Relaxed structures from a DFT study of an O vacancy near the interface of amorphous HfO2 on amorphous InGa3Zn2O8

They can include metastable forms and reference structures, such as a clean host or a free molecule. Learned potentials proposed many of the starting structures, and made any amorphous part.

A reaction's end (Ga30HHf40In10O159Zn20, charge +1), relaxed in r2SCAN:
260
Lattice="11 0 0 0 11 0 0 0 25.96" pbc="T T T"
Ga 0.839 4.92 0.202
O 0.741 1.292 0.268
Ga 1.727 9.238 0.464
O 4.194 0.024 0.613
O 4.42 5.822 0.575
O 0.614 7.792 0.667
O 3.436 8.495 0.769
Zn 4.796 1.916 1.04
O 10.18 5.604 1.033
In 9.696 2.503 1.073
O 7.664 9.963 1.261
Zn 7.282 0.84 1.724
O 1.818 5.45 1.703
Zn 6.96 7.915 1.742
O 7.079 5.756 1.815
O 8.998 7.731 1.789
In 9.724 9.894 1.834
O 0.972 10.286 1.829
Ga 4.445 9.765 2.026
Ga 1.398 1.246 2.087
O 3.142 2.015 2.149
O 6.315 2.507 2.176
O 0.544 2.978 2.322
Ga 0.586 6.738 2.344
In 3.529 6.698 2.365
O 9.316 0.91 2.465
Ga 8.854 5.559 2.559
O 8.935 3.698 2.654
Zn 2.606 3.786 2.729
Zn 5.945 4.361 2.759
O 5.187 8.062 2.796
O 5.724 10.997 2.929
O 1.802 7.878 3.044
O 4.184 4.879 3.376
O 3.312 10.173 3.413
O 10.567 5.837 3.578
Zn 4.057 0.988 3.691
Ga 1.519 9.647 3.691
Zn 7.773 2.645 3.782
Ga 0.081 4.03 3.838
O 10.229 9.555 3.889
O 1.159 0.692 3.996
O 8.155 6.158 4.237
Ga 6.702 10.637 4.432
In 10.101 0.744 4.549
O 1.819 4.244 4.534
In 9.036 7.988 4.612
O 7.067 8.868 4.601
Ga 5.381 7.88 4.684
O 6.505 3.731 4.788
O 8.004 0.966 4.934
O 3.431 6.883 4.874
O 10.184 2.951 5.034
O 3.688 2.015 5.206
Ga 3.375 5.04 5.174
Ga 7.219 5.244 5.521
O 1.569 9.265 5.537
O 5.894 6.468 5.706
O 5.85 0.228 5.95
In 1.919 1.268 5.997
Zn 5.088 2.945 6.099
Ga 2.733 8.015 6.132
O 4.546 8.693 6.323
O 9.731 7.944 6.544
O 10.85 0.333 6.558
Ga 7.43 1.034 6.8
Ga 10.459 3.413 6.808
O 4.071 4.527 6.822
Zn 0.06 9.322 6.761
Ga 4.725 10.372 7.11
O 7.936 5.181 7.221
O 1.097 2.706 7.287
O 10.524 5.17 7.298
O 3.015 0.015 7.381
Zn 5.643 7.252 7.408
O 6.342 2.368 7.484
O 9.132 2.32 7.603
Ga 9.118 6.608 7.653
O 2.005 7.482 7.734
O 8.356 10.742 7.799
Ga 9.961 0.648 8.244
Zn 0.92 5.901 8.287
O 7.391 7.636 8.266
O 5.814 10.451 8.573
In 7.714 3.611 8.657
O 0.386 9.883 8.703
Ga 4.219 4.668 8.763
O 4.542 6.655 8.882
Ga 7.452 9.425 8.873
Ga 2.212 10.364 8.92
Zn 1.769 2.659 9.017
Zn 5.469 1.535 9.13
O 3.788 2.864 9.138
O 10.202 6.922 9.238
Ga 2.855 7.412 9.457
O 6.03 4.623 9.597
O 2.362 5.486 9.596
O 3.491 9.2 9.576
O 1.977 0.798 10.011
O 7.176 2.043 10.05
Ga 10.72 8.716 10.034
O 9.914 1.047 10.1
In 6.336 6.661 10.176
O 8.946 9.354 10.168
O 8.861 4.177 10.462
O 6.419 8.866 10.502
O 1.352 7.893 10.613
Ga 9.546 5.897 10.691
Ga 4.857 9.902 10.72
O 4.885 0.72 10.784
O 1.12 3.159 10.761
Ga 8.278 0.924 11.013
Zn 0.504 0.488 11.18
In 3.369 2.023 11.19
O 8.141 6.877 11.229
Ga 1.845 4.829 11.381
Zn 7.177 3.479 11.505
O 3.549 4.064 11.662
O 10.991 5.366 11.679
Ga 7.946 8.811 11.713
O 5.097 6.737 11.868
O 0.115 9.661 11.891
In 10.246 3.136 11.957
O 7.682 10.692 12.246
O 4.481 9.396 12.434
O 8.32 2.114 12.503
Ga 4.734 5.112 12.493
Ga 1.164 8.11 12.507
O 2.127 6.412 12.822
O 0.025 1.339 12.897
O 2.888 1.03 12.972
O 6.215 4.135 12.963
Zn 5.682 8.091 13.215
O 1.356 3.827 13.316
O 10.596 7.476 13.414
O 7.58 8.284 13.423
Zn 10.38 10.419 13.498
Zn 3.448 10.279 13.679
O 9.75 4.193 13.779
Hf 0.251 5.577 13.813
Hf 7.436 0.828 14.079
Hf 1.621 2.071 14.063
O 2.115 8.678 14.129
O 4.287 5.291 14.347
Zn 8.935 7.534 14.544
O 5.761 2.046 14.695
Hf 3.187 6.97 14.708
O 8.907 10.682 14.77
Hf 5.696 4.041 15.005
O 4.929 7.997 15.012
O 0.448 10.652 15.139
O 8.53 2.148 15.342
O 1.651 5.726 15.314
O 6.109 10.643 15.314
O 3.105 2.553 15.517
O 7.292 5.095 15.551
O 10.051 5.984 15.576
O 3.278 10.658 15.59
Hf 9.089 4.12 15.725
O 0.538 2.065 15.789
Hf 9.971 0.822 16.129
Hf 4.633 1.036 16.103
O 7.983 7.917 16.211
Hf 1.605 9.46 16.209
Hf 6.196 8.888 16.454
O 2.712 7.669 16.64
O 10.996 8.114 16.774
O 5.434 3.941 17.016
O 10.94 4.072 16.977
Hf 0.624 6.18 16.986
Hf 1.863 2.951 17.15
O 5.484 7.199 17.539
O 5.978 1.201 17.622
O 10.179 10.391 17.587
O 8.429 4.296 17.67
Hf 6.851 5.663 17.758
Hf 9.172 8.514 17.8
O 9.549 1.833 17.917
O 3.518 1.878 17.922
O 2.179 4.84 17.906
O 7.555 9.758 17.924
O 2.314 10.008 18.001
O 5.024 9.682 18.074
Hf 3.693 8.112 18.453
O 1.083 1.662 18.58
O 8.241 6.866 18.697
Hf 5.334 2.848 18.768
Hf 10.015 3.668 18.824
O 10.734 5.802 18.83
O 1.67 7.574 19.081
Hf 6.486 10.973 19.221
Hf 10.191 0.468 19.299
Hf 2.675 0.493 19.363
O 6.086 4.796 19.383
O 3.86 6.42 19.612
O 10.134 8.454 19.694
O 6.966 2.09 19.799
Hf 1.83 5.644 19.769
O 4.641 0.884 20.015
O 0.76 3.921 20.13
O 8.851 4.52 20.236
O 8.484 10.816 20.183
O 0.827 10.686 20.261
O 4.261 3.403 20.404
Hf 9.461 6.47 20.43
O 3.245 9.252 20.364
O 9.908 2.144 20.526
Hf 0.945 8.697 20.653
O 6.273 9.787 20.986
Hf 4.799 5.29 21.096
O 2.335 1.679 21.185
O 0.43 6.637 21.248
Hf 7.692 3.22 21.313
O 8.075 7.679 21.315
Hf 0.6 2.557 21.548
O 2.71 5.398 21.586
Hf 8.225 9.607 21.823
Hf 4.603 9.094 21.85
Hf 4.256 2.012 21.97
O 6.677 4.872 21.951
O 5.333 7.157 21.983
O 10.398 9.355 22.265
O 4.275 -0.001 22.513
O 6.287 2.123 22.502
O 9.137 5.73 22.456
O 1.895 8.172 22.56
O 4.269 3.93 22.89
Hf 7.242 6.649 22.924
O 8.729 2.923 23.038
O 0.64 3.94 23.044
Hf 1.528 6.09 23.008
O 0.287 1.235 23.256
H 2.008 8.76 23.337
O 7.253 8.7 23.481
O 8.627 10.87 23.471
O 4.195 8.947 23.926
Hf 10.623 10.436 23.862
Hf 9.524 4.545 24.033
O 3.145 1.677 24.063
O 3.091 6.287 24.223
Hf 7.147 2.173 24.413
O 5.797 5.916 24.421
Hf 3.978 10.878 24.546
O 0.137 6.03 24.622
O 6.027 0.284 24.659
Hf 1.312 2.308 24.681
O 1.609 9.986 24.715
Hf 4.195 4.462 24.787
O 8.409 6.355 24.75
Hf 7.479 9.973 25.137
O 8.022 3.842 25.267
Hf 4.583 7.438 25.254
O 5.446 2.968 25.392
O 2.317 3.944 25.428
O 9.651 9.332 25.392
O 10.702 3.513 25.46
O 8.256 1.172 25.816
Zn 6.958 5.311 25.938
Hf 9.805 7.288 25.875
O 6.251 8.377 25.88

A reaction's end (Ga30HHf40In10O159Zn20, charge +1), relaxed in HSE06:
260
Lattice="11 0 0 0 11 0 0 0 25.96" pbc="T T T"
O 6.314 8.375 0.006
Ga 0.887 4.898 0.165
O 0.641 1.352 0.363
Ga 1.815 9.331 0.554
O 4.238 10.991 0.648
O 4.517 5.751 0.732
O 0.659 7.928 0.689
O 10.251 5.837 0.945
O 3.47 8.467 0.907
Zn 4.743 1.889 0.989
In 9.741 2.465 1.09
O 7.705 9.976 1.302
Zn 7.277 0.875 1.692
O 1.822 5.495 1.681
O 7.189 5.873 1.716
Zn 7.088 7.971 1.794
In 9.756 9.867 1.861
O 0.98 10.335 1.905
Ga 1.382 1.288 2.128
O 6.207 2.617 2.134
Zn 5.708 4.583 2.111
Ga 4.486 9.778 2.088
O 3.131 2.027 2.176
Ga 0.497 6.767 2.255
O 9.089 7.817 2.299
O 0.563 3.012 2.396
O 9.329 0.893 2.474
O 8.867 3.716 2.543
In 3.454 6.774 2.459
Ga 8.885 5.587 2.553
Zn 2.622 3.84 2.704
O 5.211 8.085 2.86
O 5.752 0.053 2.966
O 1.682 7.871 3.114
O 4.22 4.921 3.368
O 3.303 10.178 3.438
O 10.584 5.777 3.536
Zn 7.54 2.846 3.636
Zn 4.021 1.008 3.705
Ga 1.478 9.668 3.726
Ga 0.17 4.062 3.894
O 10.273 9.671 3.99
O 1.157 0.743 4.056
O 8.175 6.084 4.283
In 10.075 0.818 4.518
In 9.058 7.974 4.484
Ga 6.735 10.662 4.45
O 1.898 4.272 4.56
O 7.102 8.898 4.639
Ga 5.448 7.894 4.706
O 8.005 0.988 4.927
O 3.444 6.908 4.863
O 10.243 2.971 5.042
O 6.576 3.601 5.069
Ga 3.454 5.069 5.161
O 3.673 1.948 5.283
Ga 7.212 5.213 5.547
O 1.599 9.309 5.574
O 5.889 6.455 5.71
O 5.864 0.234 5.96
In 1.893 1.238 6.024
Ga 2.753 8.037 6.118
Zn 5.056 2.914 6.165
O 4.567 8.702 6.314
O 9.731 7.906 6.44
O 10.805 0.337 6.553
Zn 0.012 9.327 6.696
Ga 7.434 1.096 6.763
Ga 10.447 3.409 6.814
O 4.068 4.542 6.829
Ga 4.734 10.382 7.102
O 1.048 2.638 7.32
O 7.948 5.196 7.258
O 10.542 5.156 7.287
O 3.02 0 7.386
Zn 5.656 7.242 7.414
O 6.319 2.329 7.559
O 9.089 2.336 7.576
Ga 9.121 6.624 7.612
O 2.047 7.446 7.704
O 8.313 10.768 7.774
Ga 9.912 0.66 8.2
O 7.404 7.659 8.217
Zn 0.923 5.914 8.275
O 5.787 10.41 8.584
In 7.685 3.619 8.673
O 0.407 9.829 8.663
Ga 4.209 4.682 8.767
Ga 7.445 9.425 8.845
O 4.544 6.671 8.887
Ga 2.203 10.352 8.912
Zn 1.78 2.669 9.026
O 3.774 2.887 9.149
Zn 5.48 1.537 9.174
O 10.196 6.913 9.203
Ga 2.85 7.405 9.442
O 6.013 4.653 9.55
O 2.37 5.479 9.591
O 3.461 9.19 9.588
O 1.961 0.793 9.983
O 9.907 1.007 10.034
Ga 10.721 8.708 10.011
O 7.178 2.071 10.09
O 8.944 9.34 10.12
In 6.321 6.654 10.19
O 8.861 4.176 10.44
O 6.42 8.846 10.472
O 1.337 7.849 10.594
Ga 9.553 5.882 10.67
Ga 4.862 9.89 10.692
O 4.835 0.708 10.764
O 1.116 3.167 10.76
Ga 8.307 0.949 11.007
Zn 0.486 0.47 11.142
In 3.337 2.011 11.198
O 8.146 6.875 11.162
Ga 1.844 4.827 11.397
Zn 7.256 3.488 11.571
O 3.535 4.036 11.684
O 10.974 5.349 11.686
Ga 7.947 8.823 11.669
O 0.099 9.622 11.846
O 5.106 6.683 11.879
In 10.293 3.154 12.025
O 7.685 10.704 12.202
O 4.525 9.386 12.406
O 8.389 2.109 12.496
Ga 4.733 5.066 12.523
Ga 1.147 8.06 12.489
O 0.034 1.311 12.846
O 2.11 6.35 12.811
O 2.865 0.992 12.944
O 6.214 4.1 12.984
Zn 5.702 8.07 13.203
O 1.3 3.767 13.334
O 10.602 7.442 13.413
O 7.605 8.267 13.359
Zn 10.409 10.421 13.473
Zn 3.456 10.242 13.644
O 9.722 4.208 13.8
Hf 0.249 5.552 13.854
Hf 7.432 0.8 14.085
Hf 1.613 2.004 14.091
O 2.122 8.634 14.065
O 4.291 5.253 14.366
Zn 8.933 7.519 14.527
O 5.756 2.018 14.72
Hf 3.188 6.94 14.705
O 8.93 10.679 14.727
Hf 5.704 4.007 15.048
O 4.932 7.949 14.986
O 0.499 10.713 15.095
O 8.513 2.131 15.328
O 1.657 5.705 15.347
O 6.136 10.615 15.3
O 3.082 2.488 15.512
O 7.296 5.051 15.597
O 10.07 5.955 15.607
O 3.297 10.603 15.551
O 0.486 2.115 15.777
Hf 9.111 4.101 15.778
Hf 9.961 0.827 16.107
Hf 4.624 0.986 16.118
O 7.973 7.918 16.165
Hf 1.59 9.442 16.176
Hf 6.174 8.852 16.454
O 2.722 7.668 16.611
O 0.004 8.096 16.746
O 5.417 3.911 17.046
O 10.951 4.084 17.022
Hf 0.661 6.178 17.051
Hf 1.843 2.954 17.161
O 10.098 10.372 17.525
O 5.942 1.164 17.644
O 5.489 7.157 17.556
O 8.442 4.261 17.702
Hf 6.842 5.595 17.806
Hf 9.143 8.482 17.769
O 3.494 1.846 17.906
O 9.537 1.821 17.886
O 7.492 9.674 17.948
O 2.186 10.052 17.934
O 2.167 4.81 17.991
O 4.958 9.665 17.99
Hf 3.686 8.058 18.448
O 1.051 1.733 18.584
O 8.243 6.822 18.68
Hf 5.28 2.802 18.808
Hf 10.046 3.635 18.875
O 10.759 5.746 18.897
O 1.665 7.499 19.019
Hf 6.414 10.906 19.249
Hf 10.09 0.419 19.259
Hf 2.657 0.476 19.341
O 6.08 4.728 19.432
O 10.135 8.417 19.596
O 3.836 6.408 19.669
O 6.914 2.054 19.813
Hf 1.787 5.6 19.881
O 4.614 0.9 20.015
O 8.85 4.503 20.248
O 3.243 9.356 20.164
O 0.764 10.743 20.21
O 8.396 10.777 20.161
O 0.73 3.889 20.296
O 4.188 3.412 20.433
Hf 9.463 6.477 20.432
O 9.859 2.081 20.47
Hf 0.972 8.734 20.553
O 6.162 9.743 21
O 2.342 1.6 21.159
Hf 4.765 5.284 21.155
Hf 7.621 3.233 21.279
O 0.418 6.743 21.28
O 8.058 7.673 21.316
Hf 0.549 2.328 21.535
O 2.668 5.532 21.731
Hf 8.134 9.599 21.831
Hf 4.389 9.033 21.887
Hf 4.208 1.985 21.995
O 6.644 4.882 21.979
O 5.295 7.157 22.01
O 10.34 9.359 22.073
O 2.222 8.401 22.256
O 9.126 5.702 22.446
O 6.229 2.126 22.508
O 4.205 10.95 22.538
O 4.249 3.947 22.897
Hf 7.234 6.656 22.927
O 8.691 2.827 22.952
Hf 1.687 6.649 23.023
O 0.463 3.53 23.127
O 0.389 0.979 23.257
O 7.245 8.684 23.509
O 8.705 10.756 23.513
Hf 10.686 10.198 23.794
Hf 9.62 4.401 23.88
O 3.137 1.693 24.046
H 0.243 8.206 24.037
O 4.293 8.915 24.025
Hf 7.096 2.192 24.405
O 3.137 6.351 24.384
O 0.305 5.896 24.489
O 5.806 5.951 24.469
Hf 3.893 10.842 24.56
O 6.063 0.29 24.694
Hf 1.261 2.236 24.665
O 8.5 6.495 24.707
Hf 4.171 4.48 24.771
O 1.851 10.198 24.903
O 8.022 3.905 25.081
Hf 7.499 9.961 25.15
O 5.416 2.989 25.399
O 2.33 3.871 25.437
Hf 4.652 7.448 25.372
O 10.683 3.551 25.534
Hf 10.14 7.337 25.457
O 9.652 9.375 25.508
Zn 7.197 5.462 25.822
O 8.221 1.276 25.876

A reaction's end (Ga30HHf40In10O159Zn20, charge +1), relaxed in HSE06:
260
Lattice="11 0 0 0 11 0 0 0 25.96" pbc="T T T"
O 1.019 1.207 0.191
Ga 0.905 4.918 0.152
O 4.288 0.039 0.618
O 4.446 5.848 0.593
O 0.641 7.744 0.648
Ga 1.77 9.163 0.587
O 3.495 8.508 0.794
O 10.238 5.575 0.991
Zn 4.844 1.954 1.074
In 9.621 2.624 1.061
O 7.706 9.945 1.294
Zn 7.334 0.837 1.726
O 1.859 5.439 1.679
O 7.113 5.736 1.818
O 9.027 7.685 1.756
Zn 6.987 7.876 1.755
O 0.965 10.272 1.837
In 9.734 9.909 1.862
Ga 1.429 1.26 2.042
Ga 4.501 9.782 2.035
O 3.182 2.028 2.167
O 6.399 2.537 2.166
O 0.544 2.946 2.285
Ga 0.628 6.714 2.325
O 9.34 0.968 2.428
In 3.566 6.694 2.365
Ga 8.89 5.636 2.573
Zn 2.607 3.794 2.721
O 9.006 3.769 2.723
Zn 5.963 4.377 2.788
O 5.212 8.066 2.818
O 5.751 0.027 2.935
O 1.838 7.904 2.974
O 4.191 4.887 3.387
O 3.343 10.178 3.404
O 10.604 5.842 3.552
Zn 4.046 0.998 3.706
Ga 1.561 9.663 3.695
Zn 7.81 2.674 3.798
Ga 0.051 4.01 3.786
O 10.176 9.591 3.906
O 1.184 0.686 3.994
O 8.193 6.215 4.261
Ga 6.711 10.667 4.439
In 10.12 0.759 4.539
O 1.801 4.24 4.507
O 7.043 8.9 4.65
Ga 5.377 7.899 4.7
In 9.002 8.056 4.678
O 6.535 3.768 4.793
O 8.017 0.981 4.943
O 3.413 6.88 4.882
O 10.215 2.943 5.039
O 3.695 2.021 5.231
Ga 3.342 5.04 5.164
Ga 7.24 5.284 5.524
O 1.55 9.23 5.516
O 5.897 6.485 5.707
O 5.842 0.249 5.947
In 1.917 1.303 5.998
Zn 5.097 2.98 6.099
Ga 2.727 8.011 6.138
O 4.53 8.703 6.321
O 10.847 0.35 6.567
O 9.728 7.967 6.581
Ga 7.413 1.045 6.796
Ga 10.469 3.432 6.804
O 4.052 4.545 6.813
Zn 0.07 9.346 6.773
Ga 4.716 10.385 7.098
O 7.946 5.197 7.226
O 1.095 2.714 7.296
O 10.529 5.183 7.301
O 3.001 0.012 7.366
Zn 5.637 7.261 7.413
O 6.348 2.384 7.486
O 9.135 2.36 7.611
Ga 9.123 6.616 7.668
O 2.007 7.486 7.739
O 8.339 10.768 7.8
Ga 9.935 0.686 8.226
Zn 0.911 5.923 8.303
O 7.38 7.649 8.262
O 5.808 10.46 8.554
In 7.708 3.628 8.664
O 0.408 9.874 8.713
Ga 4.214 4.688 8.754
O 4.528 6.672 8.886
Ga 7.445 9.433 8.863
Ga 2.215 10.384 8.92
Zn 1.774 2.678 9.027
Zn 5.471 1.558 9.136
O 3.785 2.893 9.151
O 10.192 6.92 9.255
Ga 2.845 7.426 9.461
O 6.024 4.658 9.556
O 2.358 5.497 9.606
O 3.476 9.214 9.588
O 1.976 0.817 10.008
Ga 10.719 8.726 10.037
O 9.899 1.034 10.079
O 7.169 2.072 10.06
In 6.317 6.672 10.179
O 8.938 9.348 10.153
O 8.851 4.187 10.471
O 6.407 8.877 10.485
O 1.345 7.888 10.619
Ga 9.531 5.902 10.706
Ga 4.851 9.911 10.718
O 4.864 0.727 10.768
O 1.087 3.18 10.759
Ga 8.277 0.952 11.01
Zn 0.489 0.496 11.161
In 3.365 2.026 11.195
O 8.12 6.886 11.206
Ga 1.827 4.835 11.384
Zn 7.208 3.497 11.54
O 3.518 4.053 11.685
O 10.974 5.375 11.693
Ga 7.931 8.83 11.69
O 5.095 6.715 11.872
O 0.103 9.658 11.877
In 10.258 3.153 11.991
O 7.67 10.715 12.225
O 4.494 9.407 12.428
O 8.34 2.121 12.503
Ga 4.714 5.098 12.504
Ga 1.144 8.099 12.506
O 2.107 6.398 12.827
O 0.031 1.342 12.883
O 2.878 1.038 12.963
O 6.183 4.112 12.971
Zn 5.679 8.088 13.209
O 1.317 3.817 13.33
O 10.587 7.474 13.419
O 7.578 8.296 13.39
Zn 10.384 10.444 13.488
Zn 3.436 10.277 13.662
O 9.724 4.21 13.784
Hf 0.238 5.578 13.829
Hf 7.421 0.825 14.081
Hf 1.618 2.066 14.076
O 2.106 8.671 14.105
O 4.272 5.283 14.352
Zn 8.921 7.554 14.534
O 5.746 2.036 14.715
Hf 3.171 6.962 14.705
O 8.899 10.697 14.752
Hf 5.672 4.028 15.021
O 4.914 7.979 15
O 0.43 10.662 15.141
O 8.518 2.15 15.337
O 1.637 5.731 15.328
O 6.102 10.638 15.317
O 3.088 2.543 15.525
O 7.266 5.08 15.564
O 10.044 5.976 15.588
O 3.262 10.652 15.571
Hf 9.073 4.126 15.735
O 0.522 2.07 15.791
Hf 9.95 0.829 16.127
Hf 4.614 1.017 16.115
O 7.964 7.935 16.191
Hf 1.585 9.451 16.188
Hf 6.169 8.875 16.456
O 2.7 7.674 16.626
O 10.98 8.111 16.774
O 5.413 3.929 17.029
O 10.924 4.072 16.988
Hf 0.614 6.181 17.007
Hf 1.838 2.946 17.164
O 5.466 7.191 17.548
O 5.943 1.181 17.642
O 10.092 10.391 17.576
O 8.412 4.287 17.671
Hf 6.823 5.64 17.775
Hf 9.14 8.502 17.798
O 9.524 1.83 17.915
O 3.486 1.862 17.921
O 2.155 4.835 17.935
O 4.963 9.685 18.041
O 7.488 9.701 17.955
O 2.238 10.026 17.966
Hf 3.658 8.105 18.447
O 1.045 1.677 18.59
O 8.227 6.843 18.68
Hf 5.295 2.831 18.782
Hf 9.999 3.659 18.83
O 10.725 5.782 18.849
O 1.648 7.546 19.057
Hf 6.403 10.927 19.238
Hf 10.107 0.445 19.296
Hf 2.632 0.478 19.361
O 6.055 4.779 19.397
O 3.834 6.454 19.665
O 10.102 8.441 19.673
O 6.914 2.08 19.814
Hf 1.793 5.628 19.803
O 4.606 0.9 20.011
O 0.724 3.907 20.16
O 8.83 4.515 20.233
O 8.396 10.787 20.182
O 3.184 9.332 20.263
O 0.756 10.71 20.257
O 4.216 3.418 20.406
Hf 9.449 6.472 20.424
O 9.848 2.121 20.518
Hf 0.955 8.707 20.634
O 6.149 9.716 21.006
Hf 4.778 5.294 21.121
O 2.33 1.656 21.177
O 0.411 6.678 21.248
Hf 7.656 3.221 21.295
O 8.011 7.633 21.297
Hf 0.564 2.482 21.519
O 2.669 5.414 21.633
Hf 8.077 9.552 21.789
Hf 4.245 2 21.948
O 6.66 4.877 21.948
Hf 4.378 9.023 21.902
O 5.28 7.152 22.072
O 10.37 9.28 22.238
O 9.139 5.713 22.45
O 2.109 8.274 22.407
O 6.273 2.125 22.515
O 4.244 10.963 22.488
O 4.286 3.947 22.873
Hf 7.259 6.609 22.946
O 8.689 2.93 23.034
Hf 1.644 6.398 22.98
O 0.522 3.769 23.051
O 0.347 1.129 23.239
O 8.59 10.856 23.407
O 7.312 8.643 23.527
Hf 10.509 10.408 23.775
O 3.229 1.695 24.017
Hf 9.639 4.495 23.978
O 4.2 9.005 24.026
H 1.932 9.169 24.056
O 3.189 6.332 24.236
Hf 7.2 2.164 24.402
O 5.867 5.889 24.471
Hf 4.161 10.957 24.545
O 6.119 0.287 24.605
Hf 1.368 2.301 24.62
O 0.222 6.032 24.554
O 8.467 6.268 24.749
O 1.555 9.787 24.723
Hf 4.236 4.473 24.758
Hf 7.54 9.943 25.168
Hf 4.654 7.437 25.277
O 5.513 2.988 25.386
O 8.195 3.739 25.368
O 2.369 3.952 25.375
O 9.641 9.293 25.352
O 10.79 3.462 25.486
O 8.276 1.091 25.781
Hf 9.836 7.247 25.849
Zn 7.064 5.216 25.944
O 6.306 8.388 25.909
